Relaxed structures from a DFT study of interstitial H in amorphous InGaZnO4

They can include metastable forms and reference structures, such as a clean host or a free molecule. Learned potentials proposed many of the starting structures, and made any amorphous part.

A periodic cell (24 Ga, 1 H, 24 In, 96 O and 24 Zn atoms, charge -1), relaxed in r2SCAN:
169
Lattice="12.9211 0 0 0 12.9211 0 0 0 12.9211" pbc="T T T"
Zn 12.11 5.266 0.002
O 9.053 11.536 0.006
Ga 8.95 6.781 0.136
O 8.573 8.607 0.072
O 3.616 12.378 0.071
O 8.401 3.705 0.218
O 3.137 6.783 0.179
In 3.761 4.663 0.359
Ga 9.952 0.094 0.501
O 3.62 9.79 0.834
O 1.241 11.278 0.883
O 5.875 4.684 0.976
O 5.962 7.731 1.012
O 11.428 9.703 0.983
O 6.505 1.475 1.13
Ga 4.14 8.08 1.072
O 3.51 2.48 1.285
O 9.628 1.657 1.443
O 0.565 2.585 1.402
In 7.213 9.581 1.429
In 12.074 7.808 1.453
Ga 12.486 11.075 1.486
Ga 7.951 2.511 1.58
O 0.047 5.887 1.594
O 11.417 12.609 1.56
O 8.335 6.249 1.8
Ga 6.509 6.168 1.89
In 11.498 2.695 1.989
In 3.042 11.444 1.965
Zn 4.941 1.488 2.324
Ga 2.041 3.198 2.25
O 2.837 4.897 2.263
Zn 1.735 6.662 2.396
O 0.834 8.48 2.56
O 3.656 7.513 2.786
O 10.87 4.39 2.977
O 5.81 9.906 3.018
O 8.551 9.926 3.016
O 3.822 0.042 3.079
O 10.693 7.396 3.119
Zn 9.508 5.713 3.224
O 8.128 3.071 3.297
O 12.503 10.965 3.362
O 5.973 5.84 3.608
O 5.033 2.786 3.726
Zn 12.38 5.335 3.652
Zn 3.992 5.798 3.749
In 11.207 12.572 3.772
O 11.578 1.725 3.883
Ga 9.686 8.705 3.867
Ga 0.76 9.682 3.923
O 2.49 10.524 3.883
O 9.105 0.188 3.966
O 1.936 2.728 4.018
In 4.074 9.116 4.073
Zn 9.571 2.137 4.237
O 1.089 6.095 4.239
In 6.63 4.006 4.342
Ga 7.066 9.627 4.381
O 8.018 8.039 4.589
Ga 3.592 2.97 4.841
O 8.704 5.403 5.043
In 3.008 12.722 4.958
O 0.978 0.177 5.127
Ga 7.832 12.685 5.165
In 0.268 2.338 5.277
O 3.859 4.717 5.334
O 10.475 9.455 5.349
O 6.075 0.08 5.446
O 12.163 4.245 5.474
Ga 1.51 7.255 5.539
O 3.234 7.818 5.499
O 0.467 8.804 5.582
O 5.536 9.321 5.574
O 7.731 10.838 5.654
O 11.266 12.27 5.83
Ga 7.76 6.813 5.865
O 3.619 1.56 6.038
O 9.591 2.634 6.085
O 6.41 3.374 6.266
H 6.34 6.156 6.262
In 10.235 4.589 6.35
In 9.743 11.057 6.504
O 3.573 11.485 6.511
Ga 12.887 12.601 6.613
In 5.648 11.14 6.733
O 10.689 6.733 6.887
In 11.695 8.555 6.865
O 8.644 12.856 6.886
In 5.732 1.541 6.951
O 1.689 3.528 6.957
Zn 4.35 8.312 7.049
Zn 0.183 4.829 7.078
O 12.891 1.435 7.184
In 3.14 5.085 7.221
O 1.345 6.4 7.218
Zn 6.713 4.879 7.392
Ga 9.107 1.616 7.486
Zn 2.238 10.651 7.54
O 8.048 7.708 7.585
O 0.426 11.127 7.587
Zn 2.452 1.949 7.78
O 8.719 4.939 7.924
O 4.429 6.572 7.861
O 10.628 10.045 8.078
O 11.597 4.314 8.216
Ga 9.399 6.659 8.246
O 5.382 9.654 8.241
O 5.834 12.601 8.221
O 2.858 9.059 8.391
O 7.549 1.944 8.476
O 4.421 1.973 8.505
Zn 12.107 2.386 8.634
O 10.322 1.635 8.838
Zn 1.566 7.672 8.776
Zn 6.857 8.598 8.839
O 12.686 8.398 8.916
O 2.195 0.492 9.056
O 3.271 4.343 9.218
O 6.219 4.764 9.193
Zn 7.392 0.118 9.309
In 12.409 10.494 9.44
Zn 7.98 3.667 9.515
In 4.239 0.103 9.576
Zn 9.484 10.012 9.626
O 10.262 6.608 9.83
Ga 4.156 9.422 9.78
O 9.008 12.022 9.835
O 12.003 12.604 9.813
Ga 11.044 4.872 9.89
In 4.578 6.169 9.884
In 4.96 3.249 10.047
Ga 10.331 0.346 10.127
O 0.219 2.804 10.196
Ga 0.852 0.105 10.268
In 1.488 4.46 10.348
O 2.219 6.499 10.25
O 5.431 8.03 10.322
O 7.837 9.451 10.269
O 9.673 3.857 10.54
O 1.134 11.181 10.517
O 4.092 11.159 10.504
O 12.488 5.472 10.919
In 11.769 7.653 10.898
O 10.972 9.638 10.881
O 6.526 12.721 11.103
O 4.418 1.542 11.219
O 6.841 3.025 11.161
O 2.934 8.945 11.179
Zn 7.79 11.221 11.443
O 4.896 4.883 11.517
Zn 6.905 8.28 11.693
O 10.066 1.122 11.801
Ga 2.033 7.498 11.808
O 7.611 6.246 11.887
O 1.018 0.803 11.951
Zn 6.288 1.402 12.14
Ga 9.774 2.969 12.133
In 2.358 10.711 12.089
Zn 0.221 2.57 12.236
O 2.164 3.671 12.164
Ga 6.817 4.595 12.245
Zn 5.171 11.569 12.168
O 0.358 7.958 12.308
In 2.859 1.433 12.569
Zn 10.04 9.87 12.637
O 6.424 10.221 12.565
O 10.768 6.789 12.79
O 11.427 3.425 12.856

A periodic cell (24 Ga, 1 H, 24 In, 96 O and 24 Zn atoms, charge -1), relaxed in HSE06:
169
Lattice="12.9211 0 0 0 12.9211 0 0 0 12.9211" pbc="T T T"
Zn 12.098 5.288 0.003
Ga 8.943 6.789 0.141
O 8.56 8.609 0.085
O 3.608 12.366 0.067
O 8.389 3.676 0.207
O 3.134 6.791 0.184
In 3.75 4.678 0.342
Ga 9.974 0.101 0.493
O 3.615 9.784 0.85
O 1.244 11.276 0.882
O 5.854 4.692 0.953
O 5.95 7.721 1.045
O 11.45 9.703 0.97
O 6.503 1.472 1.133
Ga 4.132 8.076 1.094
O 3.492 2.456 1.277
O 9.638 1.654 1.447
O 0.553 2.599 1.403
In 7.184 9.555 1.442
In 12.063 7.815 1.463
Ga 12.492 11.074 1.49
Ga 7.958 2.493 1.58
O 0.031 5.905 1.602
O 11.421 12.601 1.562
O 8.33 6.225 1.792
Ga 6.508 6.149 1.888
In 11.497 2.706 1.987
In 3.032 11.432 1.965
Ga 2.041 3.187 2.241
O 2.833 4.885 2.243
Zn 4.925 1.473 2.321
Zn 1.722 6.667 2.403
O 0.811 8.482 2.57
O 3.647 7.508 2.805
O 10.876 4.387 2.976
O 5.794 9.889 3.026
O 8.521 9.914 3.013
O 3.817 0.013 3.083
O 10.667 7.418 3.102
Zn 9.516 5.717 3.224
O 8.108 3.059 3.297
O 12.501 10.974 3.361
O 5.97 5.79 3.594
O 4.985 2.772 3.725
Zn 12.388 5.332 3.653
Zn 3.988 5.768 3.73
In 11.202 12.579 3.759
O 11.577 1.721 3.871
Ga 9.659 8.707 3.871
Ga 0.748 9.685 3.927
O 2.48 10.511 3.873
O 9.109 0.186 3.978
O 1.915 2.737 4.014
In 4.062 9.118 4.08
Zn 9.565 2.136 4.247
O 1.092 6.105 4.247
In 6.585 3.957 4.322
Ga 7.05 9.63 4.389
O 7.997 8.043 4.598
Ga 3.558 2.97 4.856
In 3.005 12.727 4.956
O 0.99 0.185 5.132
O 8.764 5.431 5.062
Ga 7.842 12.675 5.178
In 0.253 2.329 5.264
O 3.846 4.713 5.341
O 10.456 9.438 5.355
O 6.093 0.081 5.471
O 12.164 4.233 5.471
Ga 1.503 7.266 5.543
O 3.209 7.864 5.514
O 0.441 8.801 5.582
O 5.521 9.349 5.573
O 7.736 10.837 5.655
O 11.282 12.242 5.803
Ga 7.79 6.809 5.873
O 3.619 1.555 6.038
O 9.599 2.637 6.094
O 6.417 3.349 6.246
H 6.363 6.14 6.245
In 10.249 4.585 6.361
In 9.757 11.052 6.489
O 3.569 11.49 6.494
Ga 12.885 12.604 6.603
In 5.633 11.149 6.736
O 10.707 6.734 6.91
In 11.681 8.555 6.87
O 8.676 12.847 6.881
In 5.731 1.538 6.957
O 1.705 3.528 6.958
Zn 0.194 4.819 7.064
Zn 4.344 8.319 7.055
O 12.87 1.44 7.16
In 3.135 5.09 7.225
O 1.35 6.399 7.213
Zn 6.746 4.846 7.378
Ga 9.125 1.606 7.487
Zn 2.241 10.652 7.534
O 8.059 7.688 7.596
O 0.437 11.158 7.604
Zn 2.469 1.952 7.786
O 8.734 4.932 7.928
O 4.414 6.572 7.859
O 10.631 10.054 8.068
O 11.605 4.321 8.214
O 5.385 9.66 8.236
O 5.823 12.603 8.225
Ga 9.412 6.646 8.254
O 2.859 9.07 8.403
O 7.566 1.935 8.469
O 4.435 1.974 8.508
Zn 12.119 2.393 8.63
O 10.338 1.626 8.837
Zn 1.568 7.672 8.773
Zn 6.868 8.616 8.832
O 12.689 8.411 8.912
O 2.203 0.499 9.073
O 3.265 4.345 9.216
O 6.211 4.75 9.172
Zn 7.387 0.116 9.311
In 12.416 10.492 9.438
Zn 7.985 3.658 9.519
In 4.24 0.111 9.58
Zn 9.499 10.047 9.635
O 10.28 6.602 9.831
Ga 4.159 9.424 9.781
O 9.013 12.042 9.841
O 12.01 12.595 9.831
Ga 11.063 4.869 9.892
In 4.599 6.169 9.866
In 4.95 3.259 10.043
Ga 10.344 0.35 10.133
O 0.215 2.852 10.196
Ga 0.862 0.084 10.274
O 2.228 6.506 10.252
O 5.433 8.031 10.309
O 7.845 9.468 10.264
In 1.501 4.476 10.362
O 9.686 3.857 10.539
O 1.128 11.17 10.537
O 4.094 11.166 10.492
O 12.493 5.483 10.923
In 11.772 7.656 10.896
O 10.98 9.632 10.876
O 6.525 12.726 11.113
O 4.412 1.548 11.211
O 6.824 3.039 11.154
O 2.947 8.956 11.192
O 4.886 4.894 11.5
Zn 7.793 11.235 11.462
Zn 6.919 8.301 11.676
O 10.087 1.134 11.802
Ga 2.041 7.506 11.804
O 1.033 0.822 11.934
O 7.609 6.245 11.895
Zn 6.284 1.416 12.138
Ga 9.783 2.978 12.132
In 2.361 10.708 12.097
Zn 0.225 2.583 12.23
O 2.173 3.682 12.165
Ga 6.81 4.599 12.24
Zn 5.17 11.56 12.156
O 0.361 7.942 12.293
In 2.866 1.42 12.561
Zn 10.044 9.863 12.646
O 6.429 10.224 12.583
O 10.758 6.808 12.792
O 11.425 3.438 12.863
O 9.089 11.549 12.904

A periodic cell (24 Ga, 24 In, 96 O and 24 Zn atoms), relaxed in r2SCAN:
168
Lattice="12.9211 0 0 0 12.9211 0 0 0 12.9211" pbc="T T T"
Zn 12.073 5.307 0.045
O 9.022 11.564 0.019
O 3.558 12.394 0.049
Ga 8.925 6.821 0.142
O 8.541 8.645 0.066
O 8.389 3.762 0.234
O 3.097 6.806 0.183
In 3.737 4.681 0.369
Ga 9.91 0.125 0.527
O 3.58 9.818 0.854
O 1.199 11.349 0.886
O 5.863 4.715 0.984
O 5.926 7.752 0.997
O 11.376 9.746 1.023
O 6.485 1.514 1.145
Ga 4.105 8.104 1.073
O 3.485 2.5 1.271
O 0.542 2.596 1.391
In 12.078 7.859 1.448
In 7.165 9.61 1.412
O 9.584 1.694 1.467
Ga 12.453 11.115 1.502
Ga 7.91 2.578 1.593
O 0.036 5.934 1.608
O 11.385 12.649 1.581
O 8.311 6.311 1.815
Ga 6.484 6.2 1.9
In 11.477 2.703 1.987
In 3.007 11.484 1.971
Ga 2.015 3.208 2.244
Zn 4.93 1.542 2.342
O 2.801 4.91 2.254
Zn 1.716 6.694 2.411
O 0.824 8.52 2.569
O 3.621 7.54 2.79
O 10.862 4.415 2.959
O 5.798 9.887 3.027
O 8.508 9.977 2.989
O 3.818 0.073 3.078
O 10.69 7.435 3.117
Zn 9.501 5.724 3.19
O 8.098 3.139 3.315
O 12.472 10.982 3.38
Zn 12.359 5.366 3.638
O 5.953 5.892 3.623
Zn 3.986 5.816 3.704
O 5.062 2.826 3.761
Ga 9.714 8.814 3.767
In 11.196 12.598 3.791
O 11.554 1.75 3.888
Ga 0.741 9.707 3.94
O 2.468 10.551 3.891
O 9.092 0.18 3.979
O 1.927 2.716 4.004
In 4.052 9.138 4.083
Zn 9.526 2.131 4.188
O 1.049 6.128 4.252
In 6.638 4.093 4.412
Ga 7.053 9.62 4.394
O 8.112 8.095 4.627
Ga 3.582 2.997 4.826
In 3.008 12.754 4.959
O 0.973 0.191 5.133
O 8.727 5.4 5.069
Ga 7.805 12.711 5.174
In 0.258 2.339 5.254
O 3.75 4.763 5.273
O 10.459 9.491 5.33
O 6.075 0.187 5.475
O 12.131 4.249 5.469
O 3.222 7.854 5.532
Ga 1.508 7.27 5.551
O 0.437 8.808 5.604
O 5.526 9.343 5.576
O 7.695 10.863 5.648
O 11.267 12.309 5.853
O 3.619 1.595 6.036
Ga 8.553 7.018 5.962
O 9.495 2.573 6.054
O 6.243 3.65 6.371
In 10.205 4.473 6.387
In 9.73 11.1 6.485
O 3.549 11.488 6.495
Ga 12.9 12.604 6.625
In 5.623 11.178 6.736
O 10.268 6.921 6.86
In 11.641 8.599 6.872
O 8.61 12.836 6.913
In 5.741 1.666 6.966
O 1.706 3.544 6.963
Zn 0.215 4.813 7.045
Zn 4.436 8.261 7.03
O 12.906 1.452 7.183
In 3.183 5.094 7.197
O 1.383 6.391 7.228
Ga 9.072 1.59 7.497
Zn 6.545 5.17 7.516
Zn 2.229 10.555 7.458
O 0.437 11.123 7.594
Zn 2.451 1.948 7.744
O 4.748 6.438 7.722
O 7.741 7.292 7.679
O 8.685 4.789 7.937
O 11.57 4.398 8.142
O 10.574 10.069 8.07
O 5.366 9.668 8.229
O 5.788 12.642 8.212
O 2.875 8.992 8.361
O 7.502 1.94 8.457
O 4.397 2.031 8.512
Ga 9.251 6.451 8.478
Zn 12.076 2.397 8.574
O 10.297 1.651 8.834
Zn 1.511 7.689 8.77
Zn 6.804 8.581 8.842
O 12.627 8.394 8.858
O 2.158 0.539 9.058
O 3.285 4.429 9.214
Zn 7.345 0.108 9.304
O 6.268 4.81 9.343
In 12.366 10.492 9.426
Zn 7.992 3.636 9.522
In 4.207 0.14 9.563
Zn 9.45 10.054 9.638
Ga 4.123 9.448 9.767
O 11.972 12.615 9.773
In 4.583 6.181 9.88
O 10.338 6.494 9.866
O 8.978 12.048 9.861
Ga 11.256 4.705 9.975
Ga 10.31 0.372 10.147
In 4.968 3.267 10.074
Ga 0.83 0.051 10.24
O 12.789 3.18 10.198
O 2.247 6.57 10.237
O 7.817 9.417 10.237
O 5.387 8.041 10.307
In 1.5 4.556 10.357
O 9.715 3.852 10.538
O 1.08 11.158 10.539
O 4.044 11.19 10.47
In 11.73 7.667 10.931
O 10.942 9.651 10.877
O 12.559 5.618 11.004
O 6.491 12.734 11.105
O 4.395 1.56 11.221
O 6.848 3.02 11.19
O 2.936 8.98 11.189
O 4.855 4.886 11.539
Zn 7.761 11.249 11.46
Zn 6.868 8.291 11.693
O 0.971 0.941 11.823
O 10.058 1.145 11.823
Ga 2.009 7.545 11.812
O 7.593 6.277 11.885
Ga 9.743 2.998 12.144
O 2.12 3.678 12.132
In 2.314 10.708 12.115
Zn 5.119 11.584 12.134
Zn 6.265 1.406 12.16
Zn 0.184 2.665 12.232
Ga 6.798 4.62 12.242
O 0.352 8.085 12.305
O 6.381 10.237 12.534
In 2.819 1.45 12.553
Zn 10.015 9.901 12.646
O 10.746 6.841 12.818
O 11.392 3.475 12.878

A periodic cell (24 Ga, 1 H, 24 In, 96 O and 24 Zn atoms, charge +1), relaxed in r2SCAN:
169
Lattice="12.9211 0 0 0 12.9211 0 0 0 12.9211" pbc="T T T"
Ga 8.879 6.832 0.146
O 3.597 12.298 0.057
O 8.345 3.692 0.272
O 9.057 11.472 0.253
In 3.704 4.7 0.485
O 2.832 6.744 0.502
Ga 9.969 0.072 0.619
O 5.948 7.864 0.637
Ga 4.109 8.158 0.817
O 1.22 11.221 0.836
O 5.81 4.859 1.122
O 11.386 9.723 1.053
O 6.465 1.505 1.168
O 3.475 2.474 1.311
In 7.441 9.753 1.281
O 0.552 2.541 1.421
In 12.13 7.846 1.421
O 9.619 1.648 1.488
O 12.832 5.858 1.526
Ga 12.479 11.084 1.518
Ga 7.943 2.486 1.627
O 11.489 12.677 1.624
O 3.684 9.689 1.694
O 8.162 6.498 1.857
In 11.502 2.6 2.009
Ga 6.24 6.466 2.003
In 2.903 11.555 2.019
H 11.613 5.104 2.149
Ga 2.003 3.161 2.312
Zn 4.899 1.481 2.356
O 2.809 4.849 2.407
Zn 1.615 6.463 2.359
O 4.522 7.258 2.612
O 0.891 8.402 2.621
O 10.967 4.56 2.716
O 8.807 9.848 2.946
O 6.13 10.034 2.863
O 3.722 0.121 3.125
Zn 9.358 5.665 3.119
O 8.212 3.085 3.322
O 10.827 7.23 3.303
O 12.555 10.965 3.378
In 4.209 9.174 3.678
O 4.99 2.789 3.755
O 6.243 5.881 3.926
Ga 9.841 8.665 3.929
In 11.315 12.611 3.857
O 9.15 0.197 4.044
O 11.537 1.825 3.958
Zn 3.963 5.95 3.952
Ga 0.831 9.684 3.955
O 2.49 10.6 3.997
O 1.887 2.727 4.079
Zn 12.08 5.787 4.103
O 1.027 6.084 4.262
Ga 7.246 9.702 4.27
Zn 9.553 2.106 4.394
In 6.635 3.856 4.366
O 8.178 8.156 4.724
Ga 3.547 2.987 4.876
O 8.703 5.318 4.966
In 2.896 12.706 5.003
O 0.868 0.234 5.114
O 3.347 7.659 5.11
Ga 7.413 6.631 5.22
Ga 7.85 12.723 5.234
In 0.218 2.46 5.348
O 5.509 9.41 5.327
O 3.865 4.716 5.425
O 10.636 9.503 5.35
O 6.091 0.148 5.476
O 11.96 4.388 5.497
Ga 1.579 7.277 5.492
O 0.549 8.813 5.619
O 7.771 10.867 5.631
O 11.235 12.376 5.904
O 3.559 1.576 6.072
O 9.522 2.698 6.208
O 6.402 3.432 6.343
In 10.063 4.699 6.53
In 9.771 11.062 6.491
Zn 4.707 7.997 6.58
In 5.602 11.166 6.63
O 3.542 11.599 6.629
Ga 12.879 12.635 6.657
O 6.498 6.86 6.799
O 1.565 3.579 6.937
In 11.739 8.547 6.912
In 5.674 1.586 7
O 10.521 6.845 7.018
O 8.607 12.847 6.985
Zn 0.065 4.919 7.101
O 1.268 6.459 7.178
O 0.02 1.468 7.253
In 3.031 5.094 7.264
Zn 6.638 4.978 7.442
Ga 9.049 1.622 7.57
O 0.446 11.187 7.635
Zn 2.271 10.722 7.693
Zn 2.354 1.962 7.754
O 3.91 6.853 7.964
O 5.478 9.589 8.036
O 8.576 5.121 8.089
O 10.684 10.101 8.064
O 11.513 4.284 8.199
O 5.769 12.6 8.227
Zn 6.678 8.122 8.398
O 4.345 2.049 8.536
Ga 9.388 6.768 8.516
O 7.507 1.982 8.566
Zn 12.029 2.352 8.651
Zn 1.71 7.69 8.734
O 2.747 9.295 8.829
O 10.298 1.488 8.883
O 12.738 8.382 8.923
O 8.451 8.293 8.954
O 2.121 0.54 9.108
O 5.975 4.886 9.202
Zn 7.333 0.111 9.289
O 3.122 4.394 9.265
In 12.381 10.457 9.421
In 4.169 0.156 9.547
Zn 9.389 9.86 9.531
Zn 7.928 3.765 9.596
Ga 4.4 9.532 9.583
In 4.439 6.259 9.924
O 8.913 11.826 9.933
O 11.95 12.523 9.927
Ga 11.211 4.669 10.002
O 10.408 6.401 9.959
In 4.846 3.332 10.107
Ga 10.261 0.224 10.184
O 5.511 8.093 10.201
Ga 0.804 0.032 10.296
O 12.761 3.124 10.285
O 2.264 6.656 10.411
In 1.453 4.565 10.474
O 1.114 11.129 10.535
O 4.134 11.154 10.476
O 9.685 3.756 10.556
O 10.868 9.598 10.82
In 11.781 7.646 10.864
O 12.583 5.585 11.026
O 6.556 12.879 11.134
O 4.371 1.558 11.237
O 6.74 3.172 11.201
O 4.778 4.992 11.615
Zn 7.892 11.568 11.646
Zn 6.721 8.132 11.76
O 0.978 0.872 11.903
O 9.932 1.01 11.855
O 7.618 6.208 11.864
Ga 1.974 7.564 11.99
O 3.305 8.888 12.007
In 2.378 10.733 12.038
Zn 5.215 11.646 12.106
Zn 6.236 1.541 12.169
Ga 9.699 2.91 12.163
O 2.124 3.648 12.208
Zn 0.173 2.612 12.263
O 0.302 8.158 12.305
Ga 6.733 4.672 12.379
O 6.545 10.322 12.357
In 2.818 1.447 12.584
Zn 10.107 9.846 12.591
O 8.553 8.649 12.741
O 11.348 3.388 12.908
Zn 11.958 5.258 12.859
O 10.708 6.827 12.893

A periodic cell (24 Ga, 1 H, 24 In, 96 O and 24 Zn atoms, charge +1), relaxed in HSE06:
169
Lattice="12.9211 0 0 0 12.9211 0 0 0 12.9211" pbc="T T T"
O 3.589 12.288 0.052
Ga 8.865 6.842 0.154
O 9.083 11.485 0.244
O 8.333 3.664 0.264
In 3.693 4.71 0.475
O 2.836 6.749 0.502
Ga 9.989 0.08 0.613
O 5.931 7.862 0.645
Ga 4.1 8.16 0.835
O 1.227 11.223 0.848
O 11.407 9.722 1.039
O 5.789 4.868 1.101
O 6.465 1.503 1.169
O 3.459 2.452 1.306
In 7.432 9.752 1.292
O 0.541 2.547 1.426
In 12.122 7.849 1.42
O 9.633 1.649 1.493
O 12.808 5.869 1.535
Ga 12.487 11.081 1.527
Ga 7.948 2.469 1.63
O 11.494 12.668 1.625
O 3.686 9.682 1.723
O 8.147 6.486 1.855
In 11.503 2.618 2.011
Ga 6.23 6.458 2.003
In 2.907 11.54 2.023
H 11.611 5.108 2.152
Ga 2.002 3.152 2.306
Zn 4.89 1.479 2.359
O 2.797 4.841 2.386
Zn 1.597 6.458 2.354
O 4.529 7.255 2.63
O 0.866 8.406 2.623
O 10.967 4.564 2.712
O 8.8 9.846 2.945
O 6.133 10.029 2.866
O 3.727 0.096 3.128
Zn 9.364 5.69 3.126
O 8.187 3.055 3.331
O 10.818 7.238 3.3
O 12.552 10.972 3.383
In 4.211 9.173 3.691
O 4.969 2.793 3.755
In 11.304 12.618 3.836
O 11.542 1.823 3.947
O 6.249 5.85 3.925
Ga 9.825 8.661 3.93
Zn 3.957 5.944 3.961
Ga 0.823 9.685 3.954
O 2.483 10.59 3.995
O 9.156 0.195 4.053
O 1.879 2.739 4.077
Zn 12.09 5.786 4.094
O 1.032 6.1 4.264
Ga 7.241 9.704 4.274
Zn 9.556 2.106 4.402
In 6.619 3.834 4.363
O 8.154 8.142 4.692
Ga 3.533 2.991 4.883
O 8.72 5.326 4.974
In 2.905 12.708 5
O 0.897 0.248 5.13
O 3.345 7.667 5.115
Ga 7.413 6.617 5.212
Ga 7.865 12.711 5.243
In 0.218 2.456 5.342
O 5.506 9.429 5.327
O 3.848 4.714 5.438
O 10.614 9.472 5.364
O 6.115 0.144 5.505
O 11.958 4.384 5.491
Ga 1.58 7.285 5.497
O 0.535 8.808 5.619
O 7.786 10.861 5.629
O 11.259 12.337 5.866
O 3.572 1.576 6.069
O 9.524 2.699 6.219
O 6.399 3.426 6.336
In 10.067 4.695 6.533
In 9.789 11.054 6.476
Zn 4.711 7.991 6.579
In 5.598 11.172 6.632
O 3.548 11.594 6.606
Ga 12.879 12.645 6.645
O 6.504 6.858 6.789
O 1.57 3.571 6.934
In 11.732 8.542 6.916
In 5.678 1.588 7.004
O 10.537 6.838 7.03
O 8.646 12.834 6.976
Zn 0.069 4.91 7.087
O 12.898 1.478 7.228
O 1.274 6.458 7.175
In 3.019 5.095 7.272
Zn 6.643 4.974 7.445
Ga 9.065 1.607 7.571
Zn 2.267 10.729 7.674
O 0.451 11.222 7.652
Zn 2.381 1.968 7.754
O 3.917 6.836 7.964
O 5.499 9.595 8.03
O 8.582 5.12 8.091
O 10.695 10.109 8.054
O 11.515 4.292 8.198
O 5.759 12.602 8.231
Zn 6.693 8.124 8.394
O 4.361 2.051 8.54
Ga 9.4 6.759 8.52
O 7.522 1.968 8.558
Zn 12.023 2.363 8.648
Zn 1.71 7.696 8.739
O 2.766 9.294 8.793
O 10.301 1.477 8.891
O 8.466 8.286 8.945
O 12.738 8.396 8.92
O 2.131 0.543 9.108
O 5.954 4.886 9.194
Zn 7.324 0.107 9.297
O 3.1 4.389 9.265
In 12.384 10.463 9.417
Zn 9.406 9.86 9.523
In 4.17 0.166 9.55
Zn 7.939 3.748 9.597
Ga 4.407 9.542 9.558
In 4.438 6.262 9.917
O 8.913 11.83 9.946
O 11.955 12.516 9.948
Ga 11.224 4.668 10.002
O 10.427 6.402 9.957
In 4.834 3.344 10.104
Ga 10.268 0.219 10.191
O 5.496 8.099 10.199
Ga 0.814 0.025 10.289
O 12.771 3.14 10.28
O 2.271 6.664 10.417
In 1.457 4.573 10.491
O 1.116 11.126 10.538
O 4.136 11.157 10.457
O 9.697 3.758 10.561
O 10.876 9.591 10.816
In 11.789 7.648 10.855
O 12.587 5.586 11.027
O 6.551 12.885 11.144
O 4.362 1.566 11.229
O 6.723 3.188 11.192
O 4.757 4.995 11.603
Zn 7.891 11.589 11.669
Zn 6.7 8.137 11.775
O 0.999 0.879 11.886
O 9.945 1.018 11.857
O 7.608 6.212 11.878
Ga 1.976 7.569 11.995
O 3.279 8.908 12.04
In 2.366 10.745 12.044
Zn 5.209 11.636 12.089
Zn 6.231 1.556 12.166
Ga 9.707 2.916 12.165
O 2.125 3.655 12.213
Zn 0.177 2.613 12.262
O 0.296 8.131 12.299
Ga 6.725 4.675 12.375
O 6.552 10.333 12.38
In 2.825 1.44 12.578
Zn 10.11 9.841 12.596
O 8.543 8.656 12.762
O 11.35 3.395 12.912
Zn 11.94 5.277 12.857
O 10.691 6.838 12.9
